Relaxed structures from a DFT study of one Pt atom on free-standing monolayer h-BN with a 21.8° tilt boundary of pentagons and heptagons, with B-B bonds

They can include metastable forms and reference structures, such as a clean host or a free molecule. Learned potentials proposed many of the starting structures, and made any amorphous part.

A slab (48 B, 48 N and 1 Pt atoms), relaxed in r2SCAN+rVV10:
97
Lattice="13.252 0 0 0 19.331 0 0 0 14" pbc="T T F"
N 3.395 9.666 4.954
N 10.02 9.666 4.96
B 4.256 8.558 5.073
B 10.882 8.557 5.068
N 5.628 8.951 5.126
N 12.255 8.95 5.112
N 5.629 10.381 5.124
N 12.255 10.381 5.117
B 4.257 10.774 5.07
B 10.882 10.773 5.076
B 1.996 9.666 5.18
B 8.623 9.665 5.198
N 3.765 7.263 5.269
N 10.391 7.263 5.269
B 0.021 7.973 5.308
B 6.646 7.976 5.326
N 1.43 8.296 5.316
N 8.056 8.299 5.335
N 1.431 11.036 5.314
N 8.056 11.031 5.342
B 0.021 11.358 5.311
B 6.646 11.355 5.33
N 3.765 12.069 5.265
N 10.391 12.066 5.283
B 2.338 7.13 5.394
B 8.964 7.135 5.412
B 2.338 12.202 5.392
B 8.964 12.195 5.424
B 4.739 6.245 5.516
B 11.366 6.245 5.514
N 6.151 6.595 5.495
N 12.78 6.59 5.475
N 6.152 12.736 5.499
N 12.779 12.741 5.482
B 4.739 13.086 5.516
B 11.366 13.085 5.526
N 1.87 5.784 5.638
N 1.87 13.548 5.638
B 0.458 5.505 5.688
B 7.082 5.515 5.725
N 8.495 5.794 5.673
N 8.494 13.536 5.684
B 0.458 13.825 5.693
B 7.082 13.815 5.732
N 4.258 4.92 5.804
N 10.886 4.925 5.823
N 4.258 14.411 5.805
N 10.886 14.405 5.835
B 2.823 4.713 5.871
B 9.449 4.725 5.902
B 2.824 14.619 5.872
B 9.449 14.604 5.914
B 5.205 3.854 6.048
N 6.612 4.17 5.999
N 13.243 4.157 5.961
N 6.612 15.161 6.006
N 13.243 15.173 5.967
B 11.836 3.859 6.064
B 5.205 15.477 6.051
B 11.836 15.471 6.073
N 2.348 3.404 6.237
N 2.348 15.928 6.239
B 0.927 3.113 6.289
B 7.547 3.12 6.305
N 8.97 3.418 6.259
N 8.969 15.912 6.27
B 0.927 16.218 6.293
B 7.547 16.21 6.313
N 4.739 2.516 6.355
N 11.375 2.53 6.409
N 4.739 16.816 6.356
N 11.375 16.8 6.417
B 5.648 1.388 6.59
N 7.061 1.775 6.627
B 3.319 2.386 6.571
B 9.945 2.404 6.579
B 3.319 16.945 6.573
B 9.945 16.926 6.588
N 7.061 17.555 6.634
B 5.649 17.943 6.593
B 12.288 1.404 6.675
N 0.448 1.799 6.736
N 0.448 17.533 6.739
B 12.288 17.927 6.679
N 5.085 0 6.77
N 11.732 0 6.805
B 10.289 0.001 7.019
B 8.058 0.829 6.992
B 8.059 18.503 6.995
B 3.651 0.001 7.105
N 9.458 1.179 7.063
N 9.458 18.154 7.067
N 2.852 1.199 7.189
N 2.852 18.132 7.191
B 1.441 1.093 7.502
B 1.442 18.239 7.503
Pt 0.898 0.002 9.046

A slab (48 B, 48 N and 1 Pt atoms), relaxed in r2SCAN+rVV10:
97
Lattice="13.252 0 0 0 19.331 0 0 0 14" pbc="T T F"
Pt 0.839 0.043 5.506
N 3.392 9.653 6.604
N 10.033 9.653 6.552
B 10.896 8.554 6.743
B 4.259 10.757 6.734
B 10.897 10.758 6.703
B 4.259 8.555 6.776
N 5.635 8.943 6.78
N 12.269 8.944 6.807
B 8.642 9.658 6.847
N 5.635 10.369 6.753
N 12.269 10.369 6.781
B 2.011 9.658 6.939
N 10.402 7.284 7.043
N 8.067 11.008 7.008
B 6.655 11.325 7.014
N 3.768 12.029 7.037
N 10.402 12.039 6.96
B 1.436 18.289 7.033
B 1.435 1.07 7.074
N 3.769 7.295 7.124
B 0.029 8.002 7.139
B 6.655 7.996 7.068
N 8.067 8.312 7.052
N 1.438 11.002 7.118
B 0.029 11.321 7.084
B 8.976 12.161 7.111
B 8.975 7.163 7.19
N 1.438 8.321 7.164
B 2.349 12.147 7.236
N 6.16 6.639 7.345
B 2.348 7.18 7.318
N 6.16 12.688 7.253
N 12.786 12.685 7.304
B 4.749 13.026 7.329
B 11.375 13.032 7.289
N 2.851 18.168 7.319
N 2.849 1.18 7.366
B 4.749 6.303 7.43
B 11.375 6.297 7.389
N 12.786 6.645 7.396
N 8.504 13.486 7.411
B 3.663 0.007 7.466
N 8.503 5.844 7.515
B 7.093 13.759 7.487
B 7.093 5.571 7.59
N 1.878 13.462 7.574
B 0.467 13.743 7.593
N 10.892 14.345 7.601
B 9.456 14.551 7.631
B 9.456 4.781 7.743
N 10.892 4.988 7.716
B 0.467 5.59 7.698
N 1.878 5.871 7.681
N 4.269 14.331 7.678
B 2.834 14.534 7.738
B 3.33 16.922 7.749
N 5.093 0.001 7.845
N 0.453 1.783 7.836
B 3.329 2.413 7.831
N 4.269 5.002 7.793
N 6.622 15.099 7.759
N 13.248 15.088 7.832
B 5.218 15.412 7.817
B 11.847 15.411 7.801
N 0.454 17.552 7.772
B 5.218 3.92 7.921
B 11.847 3.921 7.906
N 6.622 4.232 7.866
N 13.248 4.245 7.94
B 2.834 4.799 7.851
N 2.353 15.873 7.888
N 8.977 15.869 7.913
B 0.934 16.171 7.883
B 7.555 16.174 7.936
N 4.752 16.777 7.918
B 12.293 17.929 7.925
B 5.655 1.397 8.005
B 12.293 1.403 7.973
N 4.752 2.553 8
N 11.39 2.56 8.049
B 0.934 3.162 7.978
B 7.554 3.155 8.03
N 2.353 3.46 7.995
N 8.976 3.461 8.019
N 11.39 16.769 7.966
B 5.655 17.932 7.958
N 11.74 -0.002 8.08
B 9.959 16.9 8.114
N 7.064 17.543 8.1
N 7.064 1.783 8.162
B 9.959 2.426 8.198
B 8.07 0.816 8.407
N 9.468 18.161 8.446
B 8.07 18.502 8.376
B 10.306 19.325 8.376
N 9.469 1.155 8.494

A slab (48 B, 48 N and 1 Pt atoms), relaxed in r2SCAN+rVV10:
97
Lattice="13.252 0 0 0 19.331 0 0 0 14" pbc="T T F"
Pt 11.866 0.004 5.873
N 3.404 9.664 5.93
N 10.028 9.664 5.918
B 4.267 8.558 6.069
B 10.892 8.559 6.061
N 5.64 8.95 6.116
N 12.265 8.95 6.108
N 5.64 10.379 6.113
N 12.265 10.379 6.104
B 4.267 10.771 6.063
B 10.892 10.771 6.055
B 2.011 9.665 6.201
B 8.636 9.665 6.199
N 3.775 7.272 6.317
N 10.399 7.276 6.321
N 3.775 12.058 6.305
N 10.399 12.055 6.307
B 0.031 7.988 6.363
B 6.657 7.986 6.364
N 1.441 8.307 6.369
N 8.067 8.307 6.371
N 1.441 11.023 6.363
N 8.067 11.023 6.364
B 0.031 11.343 6.355
B 6.657 11.345 6.356
B 2.35 7.149 6.476
B 8.975 7.15 6.481
B 2.35 12.182 6.465
B 8.975 12.181 6.468
B 4.751 6.267 6.61
B 11.375 6.277 6.628
N 6.163 6.613 6.576
N 12.788 6.618 6.585
N 6.163 12.719 6.563
N 12.788 12.714 6.571
B 4.751 13.064 6.596
B 11.375 13.055 6.612
B 7.093 5.543 6.843
N 1.881 5.821 6.785
N 8.505 5.822 6.792
N 1.881 13.511 6.769
N 8.505 13.51 6.776
B 0.469 13.784 6.835
B 7.093 13.788 6.828
B 0.469 5.548 6.851
N 4.271 14.376 6.937
B 2.836 4.758 7.035
N 4.271 4.957 6.953
N 10.892 4.973 6.988
N 10.892 14.359 6.97
B 2.836 14.574 7.018
B 9.458 14.569 7.038
N 6.625 4.204 7.144
B 9.458 4.763 7.055
N 0 15.117 7.148
N 6.625 15.128 7.128
B 5.219 3.892 7.202
B 11.843 3.915 7.24
N 0 4.215 7.165
B 5.219 15.44 7.187
B 11.844 15.417 7.223
B 7.557 3.152 7.443
N 2.36 3.457 7.407
N 8.977 3.457 7.421
N 2.36 15.876 7.39
N 8.977 15.875 7.405
B 0.94 16.168 7.443
B 7.557 16.179 7.429
N 4.755 2.553 7.503
N 11.374 2.587 7.549
B 0.94 3.164 7.459
N 11.374 16.744 7.535
N 4.755 16.778 7.49
B 12.308 1.448 7.617
B 12.308 17.884 7.608
B 5.662 1.409 7.683
N 7.071 1.796 7.726
B 3.328 2.424 7.677
B 9.952 2.437 7.708
B 3.328 16.907 7.664
B 9.952 16.894 7.694
N 0.464 17.512 7.745
N 7.071 17.535 7.716
B 5.662 17.922 7.675
N 5.117 0 7.808
N 0.464 1.819 7.757
N 11.739 0 7.872
B 3.675 -0.001 8.037
B 10.257 -0.001 8.048
B 1.445 0.834 8.049
B 1.445 18.495 8.043
B 8.06 18.498 8.046
B 8.06 0.832 8.051
N 2.846 1.176 8.104
N 9.459 1.183 8.127
N 9.459 18.146 8.119
N 2.846 18.154 8.095

A slab (48 B, 48 N and 1 Pt atoms), relaxed in r2SCAN+rVV10:
97
Lattice="13.252 0 0 0 19.331 0 0 0 14" pbc="T T F"
N 3.401 9.666 5.925
N 10.027 9.667 5.921
Pt 0.601 18.197 5.856
B 4.263 8.557 6.039
B 10.889 8.559 6.049
N 5.636 8.949 6.092
N 12.262 8.95 6.1
N 5.637 10.378 6.116
N 12.263 10.379 6.107
B 4.264 10.77 6.077
B 10.89 10.772 6.06
B 2.007 9.662 6.193
B 8.633 9.665 6.188
N 3.771 7.266 6.26
N 10.396 7.271 6.283
B 0.027 7.982 6.332
B 6.653 7.981 6.325
N 1.438 8.302 6.337
N 8.063 8.305 6.341
N 3.773 12.053 6.337
N 10.399 12.059 6.304
B 2.346 7.141 6.419
B 8.971 7.145 6.437
N 1.438 11.021 6.371
N 8.066 11.025 6.356
B 0.028 11.342 6.357
B 6.655 11.343 6.358
B 4.746 6.257 6.54
N 6.158 6.605 6.515
N 12.784 6.608 6.532
B 2.348 12.177 6.488
B 8.974 12.185 6.455
B 11.371 6.265 6.571
N 6.162 12.715 6.576
N 12.786 12.715 6.565
B 4.75 13.057 6.626
B 11.374 13.066 6.59
N 1.875 5.808 6.706
N 8.501 5.813 6.728
N 8.505 13.517 6.747
B 0.463 5.535 6.779
B 7.089 5.534 6.775
N 1.879 13.506 6.796
B 0.466 13.781 6.836
B 7.093 13.79 6.82
B 2.828 4.74 6.939
N 4.265 4.942 6.864
N 10.888 4.955 6.913
N 10.893 14.382 6.913
B 9.453 4.751 6.983
N 4.271 14.365 6.978
B 9.457 14.586 6.982
B 5.216 3.881 7.118
N 6.621 4.195 7.07
N 13.245 4.199 7.086
B 2.838 14.563 7.06
N 6.624 15.128 7.122
N 13.247 15.12 7.128
B 11.838 3.894 7.166
B 5.221 15.434 7.211
B 11.84 15.449 7.153
N 2.35 3.434 7.295
N 8.977 15.894 7.332
N 4.754 2.543 7.419
B 0.927 3.142 7.367
B 7.553 3.145 7.38
N 8.973 3.447 7.351
N 2.365 15.864 7.442
B 0.949 16.152 7.405
B 7.558 16.188 7.392
N 11.371 16.792 7.418
N 11.371 2.563 7.489
N 4.758 16.77 7.521
B 5.664 1.404 7.63
B 3.326 2.411 7.578
B 9.949 16.923 7.606
B 12.264 17.961 7.563
B 12.281 1.423 7.668
N 0.44 1.801 7.682
N 7.07 1.795 7.681
B 9.945 2.428 7.658
B 3.337 16.901 7.715
N 7.075 17.54 7.684
B 5.667 17.921 7.67
N 11.724 0.025 7.817
N 0.447 17.522 7.75
N 5.121 19.329 7.784
B 3.682 -0.002 8.021
B 10.29 0.014 8.041
B 1.443 0.833 7.98
B 8.063 0.836 8.023
N 2.845 1.171 8.022
B 1.473 18.523 8.013
B 8.068 18.506 8.007
N 9.458 1.189 8.107
N 2.863 18.15 8.144
N 9.465 18.162 8.062

A slab (48 B, 48 N and 1 Pt atoms), relaxed in r2SCAN+rVV10:
97
Lattice="13.252 0 0 0 19.331 0 0 0 14" pbc="T T F"
Pt 0.594 1.094 5.85
N 3.396 9.66 5.937
N 10.022 9.659 5.936
B 4.26 8.553 6.067
B 10.886 8.551 6.051
N 5.633 8.945 6.116
N 12.259 8.944 6.105
N 5.632 10.373 6.12
N 12.258 10.372 6.129
B 4.259 10.766 6.074
B 10.885 10.764 6.088
B 2.003 9.659 6.205
B 8.629 9.656 6.204
N 3.769 7.265 6.304
N 10.395 7.259 6.27
B 0.024 7.976 6.339
B 6.651 7.976 6.343
N 8.061 8.294 6.346
N 10.392 12.046 6.347
N 3.767 12.053 6.319
B 8.969 7.132 6.426
N 1.434 8.298 6.357
N 1.433 11.017 6.373
N 8.058 11.014 6.382
B 0.023 11.337 6.375
B 6.649 11.338 6.37
B 11.37 6.249 6.548
N 6.157 6.601 6.542
N 12.782 6.6 6.527
B 2.344 7.14 6.456
B 2.341 12.177 6.475
B 8.967 12.172 6.498
B 4.746 6.258 6.587
N 6.154 12.711 6.58
N 12.779 12.707 6.597
B 4.742 13.059 6.609
B 11.366 13.051 6.642
N 8.5 5.797 6.706
B 0.461 5.533 6.791
B 7.089 5.524 6.78
N 1.875 5.808 6.751
N 1.871 13.507 6.776
N 8.497 13.501 6.803
B 0.459 13.78 6.849
B 7.085 13.78 6.849
B 9.452 4.728 6.937
N 4.267 4.948 6.932
N 10.889 4.931 6.865
N 4.261 14.372 6.94
B 2.834 4.75 7.014
N 10.884 14.358 6.992
B 2.824 14.574 7.014
B 11.835 3.865 7.111
N 6.62 4.186 7.082
N 13.243 4.193 7.082
B 9.449 14.563 7.062
N 6.616 15.119 7.146
B 5.216 3.881 7.173
N 13.24 15.115 7.159
B 5.212 15.434 7.191
B 11.834 15.421 7.239
N 8.973 3.421 7.293
N 11.366 2.524 7.39
B 7.553 3.128 7.36
B 0.944 3.163 7.368
N 2.36 3.451 7.4
N 2.346 15.881 7.367
N 8.969 15.868 7.426
B 0.922 16.174 7.433
B 7.549 16.171 7.45
N 4.754 2.548 7.495
N 4.749 16.774 7.481
B 12.259 1.357 7.555
B 9.944 2.395 7.58
N 11.367 16.754 7.551
B 3.322 16.908 7.639
B 5.662 1.399 7.664
N 0.442 1.799 7.733
N 7.071 1.78 7.67
B 3.332 2.419 7.689
B 9.941 16.891 7.72
N 0.435 17.519 7.733
N 7.066 17.525 7.733
B 5.66 17.916 7.675
B 12.277 17.898 7.711
N 5.117 19.324 7.804
N 11.72 19.298 7.834
B 1.468 0.802 8.014
B 8.063 0.82 8.009
B 1.438 18.492 8.015
B 3.678 19.327 8.041
N 2.858 1.177 8.137
N 9.461 1.164 8.055
N 9.454 18.138 8.15
N 2.841 18.153 8.066
B 8.059 18.49 8.058
B 10.286 19.312 8.058

A slab (48 B, 48 N and 1 Pt atoms), relaxed in r2SCAN+rVV10:
97
Lattice="13.252 0 0 0 19.331 0 0 0 14" pbc="T T F"
Pt 0.901 -0.001 4.949
B 1.448 1.092 6.491
B 1.449 18.239 6.491
N 2.859 1.199 6.801
N 2.86 18.132 6.802
B 3.659 0 6.887
N 9.467 1.178 6.931
N 9.467 18.153 6.927
B 10.298 0 6.975
B 8.067 0.829 6.999
B 8.067 18.502 6.997
N 5.094 0 7.219
N 11.741 0 7.189
B 12.296 1.405 7.316
N 0.457 1.799 7.258
N 0.457 17.533 7.258
B 12.296 17.927 7.314
B 5.657 1.389 7.397
N 7.069 1.777 7.358
B 3.327 2.387 7.417
B 9.954 2.405 7.408
B 3.327 16.945 7.42
B 9.954 16.925 7.402
N 7.069 17.554 7.355
B 5.657 17.942 7.396
N 4.747 2.517 7.632
N 11.384 2.532 7.578
N 4.748 16.815 7.634
N 11.384 16.798 7.573
B 0.936 3.114 7.701
B 7.555 3.123 7.679
N 8.978 3.421 7.724
N 8.978 15.909 7.717
B 0.936 16.217 7.702
B 7.555 16.208 7.675
N 2.357 3.405 7.752
N 2.357 15.928 7.755
B 5.214 3.856 7.939
B 11.845 3.861 7.922
B 5.214 15.476 7.941
B 11.845 15.47 7.917
N 0 4.159 8.028
N 6.62 4.172 7.985
N 0 15.172 8.026
N 6.621 15.16 7.984
B 2.832 4.714 8.118
B 9.457 4.728 8.082
B 2.833 14.619 8.122
B 9.457 14.602 8.075
N 4.267 4.921 8.185
N 10.894 4.927 8.162
N 4.267 14.411 8.19
N 10.894 14.403 8.154
B 0.467 5.507 8.302
B 7.091 5.517 8.263
N 8.503 5.796 8.314
N 8.503 13.534 8.308
B 0.467 13.825 8.301
B 7.091 13.814 8.261
N 1.879 5.785 8.353
N 1.879 13.547 8.357
B 4.748 6.246 8.477
B 11.375 6.246 8.476
N 6.16 6.596 8.497
N 12.788 6.59 8.517
N 6.16 12.736 8.5
N 12.788 12.74 8.513
B 4.748 13.086 8.482
B 11.375 13.084 8.468
B 2.347 7.13 8.601
B 8.973 7.136 8.58
B 2.347 12.202 8.606
B 8.973 12.194 8.573
N 3.774 7.263 8.728
N 10.399 7.264 8.725
B 0.03 7.973 8.689
B 6.655 7.977 8.671
N 1.439 8.296 8.681
N 8.065 8.299 8.661
N 1.439 11.036 8.683
N 8.064 11.031 8.658
B 0.03 11.358 8.687
B 6.655 11.355 8.672
N 3.774 12.069 8.736
N 10.399 12.066 8.715
B 2.005 9.666 8.82
B 8.631 9.665 8.803
B 4.265 8.557 8.93
B 10.891 8.557 8.933
N 5.638 8.951 8.879
N 12.264 8.95 8.89
N 5.638 10.381 8.883
N 12.264 10.381 8.886
B 4.265 10.774 8.935
B 10.891 10.774 8.927
N 10.028 9.666 9.045
N 3.404 9.666 9.051

A slab (48 B, 48 N and 1 Pt atoms), relaxed in r2SCAN+rVV10:
97
Lattice="13.252 0 0 0 19.331 0 0 0 14" pbc="T T F"
N 10.011 9.711 5.144
B 10.862 8.588 5.172
N 12.245 8.969 5.202
N 3.42 9.686 5.162
N 12.263 10.397 5.296
B 4.299 10.793 5.257
B 10.892 10.801 5.33
N 10.35 7.297 5.373
B 4.258 8.579 5.381
B 2.016 9.686 5.372
N 5.665 10.397 5.385
N 3.83 12.1 5.415
B 0.004 8.007 5.485
N 1.418 8.331 5.549
N 5.629 8.971 5.464
B 8.631 9.694 5.478
N 1.464 11.051 5.483
B 0.047 11.349 5.534
B 8.929 7.161 5.598
N 3.742 7.298 5.623
B 6.633 7.995 5.645
N 8.042 8.331 5.593
B 2.397 12.206 5.58
B 11.321 6.303 5.695
N 12.744 6.641 5.696
B 2.314 7.167 5.717
N 8.091 11.05 5.736
B 6.688 11.365 5.664
N 10.426 12.073 5.693
N 6.109 6.621 5.839
N 12.819 12.704 5.846
N 6.227 12.752 5.827
B 4.821 13.094 5.753
N 8.434 5.827 5.883
B 4.697 6.273 5.892
B 9.009 12.205 5.892
N 1.944 13.518 5.946
B 7.023 5.529 6.015
N 1.831 5.837 6.024
B 11.415 13.054 6.016
B 9.38 4.773 6.14
N 10.816 5.016 6.074
B 0.413 5.588 6.054
N 4.364 14.406 6.092
N 4.197 4.952 6.209
B 0.527 13.729 6.15
B 7.154 13.814 6.2
N 6.527 4.182 6.305
B 2.766 4.755 6.301
N 8.564 13.534 6.261
B 2.938 14.548 6.255
B 5.12 3.864 6.432
N 8.875 3.477 6.524
B 11.757 4.024 6.501
N 13.177 4.293 6.46
N 10.956 14.331 6.525
N 6.706 15.162 6.5
B 5.292 15.463 6.472
B 7.462 3.131 6.576
B 9.524 14.585 6.608
N 2.277 3.45 6.707
N 0.081 14.966 6.729
N 4.635 2.515 6.77
N 6.978 1.775 6.903
B 0.848 3.26 6.852
B 11.937 15.299 6.944
N 2.499 15.746 6.882
B 7.635 16.2 6.919
N 4.803 16.778 6.854
B 5.568 1.386 6.956
B 3.205 2.362 6.967
B 9.837 2.525 6.983
N 11.252 2.787 6.988
N 9.078 15.907 7.028
B 5.689 17.928 7.081
B 1.122 15.802 7.246
B 3.404 16.832 7.202
N 7.118 17.551 7.175
N 5.039 19.312 7.194
B 7.998 0.849 7.292
N 9.349 1.271 7.4
N 0.336 2.014 7.395
N 2.698 1.085 7.45
B 12.11 1.78 7.535
N 11.528 16.596 7.534
B 10.064 16.925 7.474
B 8.115 18.527 7.489
B 3.595 19.258 7.534
B 1.285 0.993 7.738
B 10.236 0.21 7.822
N 9.534 18.227 7.758
N 2.915 18.013 7.864
N 11.547 0.607 8.136
B 12.672 17.309 8.072
N 0.741 16.799 8.159
B 1.596 17.959 8.449
Pt 0.017 19.142 8.856

A slab (48 B, 48 N and 1 Pt atoms), relaxed in r2SCAN+rVV10:
97
Lattice="13.252 0 0 0 19.331 0 0 0 14" pbc="T T F"
B 10.862 8.601 5.155
N 12.245 8.982 5.194
N 3.42 9.698 5.162
N 10.012 9.725 5.161
N 10.349 7.305 5.32
N 12.264 10.406 5.331
B 4.298 10.803 5.283
B 4.259 8.588 5.357
N 5.629 8.978 5.449
B 2.016 9.693 5.378
N 5.666 10.406 5.4
B 10.893 10.809 5.378
B 8.929 7.165 5.549
B 0.005 8.013 5.451
N 1.418 8.336 5.523
B 8.631 9.702 5.489
N 1.464 11.055 5.527
N 3.829 12.104 5.475
B 11.321 6.303 5.618
N 12.745 6.641 5.626
N 3.743 7.302 5.576
B 6.634 7.999 5.617
N 8.042 8.336 5.572
B 0.048 11.352 5.591
B 2.397 12.207 5.65
B 2.315 7.17 5.668
B 6.688 11.369 5.701
N 8.433 5.826 5.812
B 4.698 6.274 5.836
N 6.11 6.623 5.79
N 8.091 11.053 5.773
N 10.427 12.072 5.77
B 4.82 13.093 5.825
N 12.82 12.699 5.936
N 6.227 12.753 5.887
B 9.379 4.768 6.048
N 10.816 5.009 5.972
B 7.023 5.529 5.95
B 0.413 5.585 5.972
N 1.832 5.835 5.953
B 9.009 12.205 5.954
N 1.944 13.51 6.047
N 4.197 4.95 6.143
B 11.416 13.049 6.106
N 6.527 4.181 6.238
B 2.767 4.753 6.228
N 4.362 14.4 6.182
N 8.563 13.532 6.331
B 0.528 13.72 6.255
B 7.153 13.813 6.267
N 8.875 3.47 6.429
B 5.121 3.863 6.371
B 11.758 4.016 6.396
N 13.178 4.285 6.361
B 2.938 14.539 6.356
B 7.462 3.127 6.503
B 5.291 15.46 6.546
N 2.278 3.448 6.633
N 10.956 14.325 6.615
N 6.705 15.16 6.567
N 4.635 2.517 6.722
B 9.524 14.583 6.683
B 0.848 3.257 6.768
N 0.083 14.954 6.839
B 5.567 1.39 6.923
N 6.977 1.776 6.851
B 3.204 2.365 6.914
B 9.839 2.521 6.888
N 11.253 2.78 6.885
N 4.8 16.778 6.913
B 11.938 15.296 7.032
N 2.501 15.739 6.982
B 7.634 16.202 6.972
N 9.077 15.909 7.087
B 5.687 17.934 7.109
B 7.999 0.855 7.247
N 7.117 17.557 7.206
N 5.038 19.32 7.192
N 9.352 1.274 7.327
N 0.335 2.019 7.324
B 1.122 15.8 7.343
B 3.404 16.837 7.268
N 2.696 1.095 7.417
B 12.109 1.787 7.461
B 10.063 16.935 7.515
B 8.115 18.539 7.49
B 3.593 19.271 7.533
N 11.527 16.605 7.591
B 1.282 1.008 7.698
B 10.237 0.226 7.785
N 9.533 18.244 7.764
N 2.914 18.035 7.898
N 11.546 0.631 8.091
B 12.671 17.331 8.116
N 0.739 16.822 8.227
B 1.593 17.994 8.482
Pt 0.012 19.188 8.845

A slab (48 B, 48 N and 1 Pt atoms), relaxed in r2SCAN+rVV10:
97
Lattice="13.252 0 0 0 19.331 0 0 0 14" pbc="T T F"
Pt 0.018 19.155 5.145
B 1.599 17.967 5.535
N 0.743 16.802 5.811
N 11.55 0.612 5.877
B 12.674 17.312 5.905
N 2.917 18.016 6.121
B 10.238 0.212 6.187
N 9.536 18.229 6.237
B 1.285 0.994 6.28
N 11.53 16.593 6.437
B 12.111 1.78 6.487
B 10.066 16.924 6.506
B 8.118 18.527 6.509
B 3.596 19.258 6.468
N 2.698 1.083 6.567
N 9.351 1.27 6.619
N 0.337 2.012 6.631
B 8 0.847 6.72
B 1.124 15.795 6.712
B 3.406 16.828 6.769
N 7.12 17.548 6.812
N 5.041 19.31 6.808
N 9.08 15.902 6.945
B 5.69 17.925 6.907
B 9.838 2.523 7.042
N 11.253 2.785 7.038
B 11.94 15.291 7.017
B 5.569 1.382 7.059
N 6.979 1.771 7.115
B 3.206 2.358 7.059
N 2.502 15.738 7.076
B 7.637 16.195 7.057
N 4.804 16.772 7.12
B 0.849 3.255 7.18
N 0.084 14.955 7.224
N 4.636 2.51 7.254
N 2.279 3.444 7.326
N 10.958 14.322 7.436
B 9.526 14.578 7.358
B 7.463 3.125 7.451
N 8.877 3.472 7.505
B 11.758 4.02 7.532
N 6.708 15.155 7.47
B 5.294 15.455 7.495
B 5.122 3.857 7.6
N 13.179 4.287 7.575
N 6.528 4.176 7.727
B 2.768 4.748 7.735
N 8.566 13.527 7.709
B 2.94 14.538 7.702
N 4.198 4.945 7.828
B 0.529 13.72 7.806
B 7.155 13.807 7.77
B 9.381 4.767 7.893
B 11.417 13.046 7.946
N 4.365 14.397 7.869
N 10.817 5.01 7.962
B 7.025 5.523 8.02
B 0.414 5.582 7.98
N 1.833 5.831 8.011
N 1.946 13.509 8.011
B 4.699 6.266 8.145
B 9.011 12.199 8.083
N 6.229 12.746 8.148
N 12.822 12.696 8.116
N 8.435 5.821 8.151
N 6.111 6.614 8.195
B 4.822 13.087 8.216
B 11.323 6.298 8.339
N 12.746 6.635 8.336
B 2.316 7.162 8.312
N 8.093 11.045 8.252
B 6.689 11.36 8.324
N 10.428 12.067 8.276
B 8.931 7.157 8.43
N 3.744 7.292 8.412
B 6.635 7.99 8.379
N 8.044 8.327 8.425
B 0.049 11.345 8.443
B 2.399 12.2 8.391
B 0.006 8.004 8.534
N 1.419 8.327 8.468
B 8.633 9.692 8.524
N 1.466 11.047 8.499
B 4.26 8.576 8.644
N 5.63 8.967 8.556
B 2.018 9.683 8.63
N 5.667 10.395 8.617
N 3.831 12.095 8.56
N 10.352 7.294 8.657
N 12.265 10.395 8.691
B 4.3 10.791 8.737
B 10.894 10.799 8.653
B 10.864 8.588 8.842
N 12.247 8.969 8.806
N 3.421 9.686 8.847
N 10.014 9.711 8.855

A slab (48 B and 48 N atoms), relaxed in r2SCAN+rVV10:
96
Lattice="13.252 0 0 0 19.331 0 0 0 14" pbc="T T F"
N 2.843 1.175 5.925
N 9.468 1.175 5.93
N 2.843 18.153 5.943
B 3.674 -0.002 5.994
B 10.3 -0.001 5.997
B 1.444 0.828 5.99
B 8.07 0.828 5.997
N 9.468 18.153 5.951
B 1.444 18.499 6.001
B 8.069 18.5 6.01
N 5.114 -0.001 6.228
N 11.741 -0.001 6.226
N 0.448 1.79 6.313
N 7.074 1.79 6.321
N 0.448 17.54 6.333
N 7.073 17.541 6.344
B 5.664 1.405 6.357
B 12.29 1.405 6.353
B 3.327 2.417 6.367
B 9.953 2.417 6.37
B 3.327 16.914 6.392
B 9.953 16.915 6.401
B 5.663 17.926 6.372
B 12.29 17.925 6.369
N 4.754 2.547 6.538
N 11.38 2.548 6.536
B 0.932 3.142 6.608
B 7.558 3.142 6.616
B 0.931 16.19 6.637
B 7.557 16.191 6.649
N 4.754 16.784 6.562
N 11.38 16.785 6.565
N 2.353 3.44 6.652
N 8.979 3.439 6.659
N 2.353 15.892 6.683
N 8.978 15.895 6.697
B 5.218 3.885 6.842
B 11.844 3.886 6.839
N 6.624 4.195 6.906
N 13.25 4.196 6.898
N 6.623 15.138 6.94
N 13.25 15.137 6.931
B 5.218 15.448 6.872
B 11.844 15.448 6.872
B 2.832 4.747 7.012
B 9.458 4.746 7.017
B 2.832 14.586 7.043
N 4.267 4.948 7.086
N 10.894 4.948 7.087
N 4.267 14.385 7.118
N 10.894 14.386 7.123
B 9.458 14.588 7.054
B 0.466 5.536 7.196
B 7.092 5.535 7.204
B 0.466 13.797 7.226
B 7.092 13.799 7.237
N 1.878 5.812 7.254
N 8.504 5.811 7.263
N 1.878 13.52 7.283
N 8.504 13.522 7.297
B 4.748 6.262 7.418
B 11.375 6.262 7.418
B 4.748 13.07 7.448
B 11.375 13.071 7.449
N 6.161 6.608 7.456
N 12.787 6.608 7.45
B 2.348 7.145 7.547
N 6.161 12.725 7.484
N 12.787 12.724 7.476
B 8.974 7.144 7.555
N 1.439 8.304 7.647
B 2.348 12.186 7.569
B 8.974 12.188 7.581
N 3.773 7.27 7.698
N 10.4 7.269 7.703
B 0.03 7.983 7.654
B 6.656 7.982 7.661
N 8.065 8.304 7.657
N 1.439 11.026 7.659
N 8.065 11.027 7.672
B 0.029 11.348 7.669
B 6.655 11.349 7.678
N 3.773 12.061 7.725
N 10.4 12.062 7.73
B 2.008 9.665 7.81
B 8.634 9.665 7.819
B 4.265 8.557 7.937
B 10.892 8.557 7.939
N 5.638 8.95 7.895
N 12.264 8.95 7.891
N 5.638 10.379 7.903
N 12.265 10.379 7.899
B 4.265 10.771 7.951
B 10.892 10.771 7.952
N 3.402 9.664 8.071
N 10.029 9.664 8.075
